Relaxed structures: Fd-3m YPt2(110) on P-3m1 Mg3Nb6O11(11-20)

2 cells of YPt2(110) on 1 of Mg3Nb6O11(11-20), with [001] along [0001]; the film is strained by −2.5% and −3.2% in the plane and +2.7% along its normal. The learned potential PET-MAD placed the film on the substrate, for up to three pairs of terminations. DFT then relaxed up to 6 Å on each side of the interface, with the rest of the substrate held and the rest of the film rigid, and the same atoms of each slab alone.

The slab of P-3m1 Mg3Nb6O11(11-20) alone (24 Mg, 48 Nb and 88 O atoms), relaxed in r2SCAN+rVV10:
160
Lattice="7.4452 0 0 0 10.4464 0 0 0 38.4" pbc="T T F"
O 3.36 2.787 7.066
O 1.519 9.88 7.099
O 5.851 6.064 7.289
Nb 2.561 0.895 7.494
Nb 4.476 4.547 7.499
O 1.063 1.83 8.478
O 6.064 3.672 8.501
Mg 0.649 8.715 8.467
Mg 7.358 5.335 8.582
O 1.22 6.824 8.596
O 3.892 0.141 8.659
Mg 6.628 1.854 8.745
O 6.133 8.717 8.718
Nb 5.04 6.979 8.812
Nb 2.539 3.366 8.898
Nb 2.537 6.091 9.818
O 1.142 4.41 9.908
O 3.629 7.898 10.031
Nb 4.819 4.478 10.108
O 6.176 6.076 10.126
Nb 2.508 0.838 10.206
Nb 4.882 9.645 10.214
O 1.285 9.654 10.206
O 6.153 0.839 10.279
O 3.724 2.655 10.306
O 1.283 1.658 11.645
O 6.056 3.477 11.643
O 3.673 5.275 11.646
O 1.466 6.941 11.583
Nb 2.594 8.85 11.64
Nb 4.865 1.597 11.718
Mg 0.563 3.521 11.656
Mg 6.956 7.014 11.712
O 6.172 8.821 11.662
Mg 0.002 10.436 11.659
Nb 2.581 0.807 13.056
O 6.161 0.816 13.071
O 1.284 9.631 13.071
Nb 4.864 9.64 13.056
O 3.723 2.612 13.167
O 3.723 7.835 13.167
O 1.284 4.408 13.262
Nb 4.864 4.416 13.277
Nb 2.581 6.03 13.277
O 6.161 6.039 13.262
O 3.723 0 14.674
O 1.393 1.741 14.674
Mg 6.878 1.741 14.674
Nb 2.581 3.61 14.674
O 6.161 3.592 14.674
Mg 0 5.223 14.674
Nb 4.864 6.837 14.674
O 1.284 6.854 14.674
Mg 0.567 8.705 14.674
O 6.053 8.705 14.674
O 1.284 4.408 16.087
Nb 4.864 4.416 16.072
Nb 2.581 6.03 16.072
O 6.161 6.039 16.087
O 3.723 2.612 16.182
O 3.723 7.835 16.182
Nb 2.581 0.807 16.292
O 6.161 0.816 16.277
O 1.284 9.631 16.277
Nb 4.864 9.64 16.292
Mg 0 0 17.69
O 1.284 1.631 17.69
Nb 4.864 1.614 17.69
Mg 0.567 3.482 17.69
O 6.053 3.482 17.69
O 3.723 5.223 17.69
O 1.393 6.964 17.69
Mg 6.878 6.964 17.69
Nb 2.581 8.833 17.69
O 6.161 8.815 17.69
Nb 2.581 0.807 19.087
O 6.161 0.816 19.102
O 1.284 9.631 19.102
Nb 4.864 9.64 19.087
O 3.723 2.612 19.198
O 3.723 7.835 19.198
O 1.284 4.408 19.293
Nb 4.864 4.416 19.308
Nb 2.581 6.03 19.308
O 6.161 6.039 19.293
O 3.723 0 20.706
O 1.393 1.741 20.706
Mg 6.878 1.741 20.706
Nb 2.581 3.61 20.706
O 6.161 3.592 20.706
Mg 0 5.223 20.706
Nb 4.864 6.837 20.706
O 1.284 6.854 20.706
Mg 0.567 8.705 20.706
O 6.053 8.705 20.706
O 1.284 4.408 22.118
Nb 4.864 4.416 22.103
Nb 2.581 6.03 22.103
O 6.161 6.039 22.118
O 3.723 2.612 22.213
O 3.723 7.835 22.213
Nb 2.581 0.807 22.324
O 6.161 0.816 22.309
O 1.284 9.631 22.309
Nb 4.864 9.64 22.324
Mg 0 0 23.721
O 1.284 1.631 23.721
Nb 4.864 1.614 23.721
Mg 0.567 3.482 23.721
O 6.053 3.482 23.721
O 3.723 5.223 23.721
O 1.393 6.964 23.721
Mg 6.878 6.964 23.721
Nb 2.581 8.833 23.721
O 6.161 8.815 23.721
Nb 2.581 0.807 25.119
O 6.161 0.816 25.134
O 1.284 9.631 25.134
Nb 4.864 9.64 25.119
O 3.723 2.612 25.229
O 3.723 7.835 25.229
O 1.284 4.408 25.324
Nb 4.864 4.416 25.339
Nb 2.581 6.03 25.339
O 6.161 6.039 25.324
O 3.674 0.026 26.739
Mg 6.93 1.771 26.723
Nb 2.585 3.606 26.736
Mg 7.435 5.222 26.743
Nb 4.884 6.83 26.724
O 1.267 6.867 26.703
Mg 0.56 8.732 26.736
O 6.054 8.695 26.721
O 1.456 1.714 26.801
O 6.131 3.604 26.769
O 1.277 4.41 28.094
Nb 2.572 6.04 28.111
O 3.695 7.868 28.094
Nb 4.838 4.461 28.209
O 6.162 6.077 28.218
O 6.17 0.779 28.279
O 3.678 2.663 28.279
Nb 4.825 9.649 28.279
O 1.165 9.651 28.439
Nb 2.531 0.873 28.582
Nb 2.492 8.604 29.511
Nb 4.98 1.677 29.602
O 1.16 1.669 29.744
O 5.98 3.43 29.651
Mg 0.481 3.561 29.743
Mg 7.382 0.058 29.843
O 3.559 5.253 29.787
O 6.043 8.781 29.794
Mg 6.984 6.933 29.879
O 0.684 5.32 30.706
O 1.034 7.915 30.801
Nb 2.303 6.307 30.917
Nb 4.555 9.591 30.897
O 5.797 0.765 31.108
O 3.615 7.821 31.2
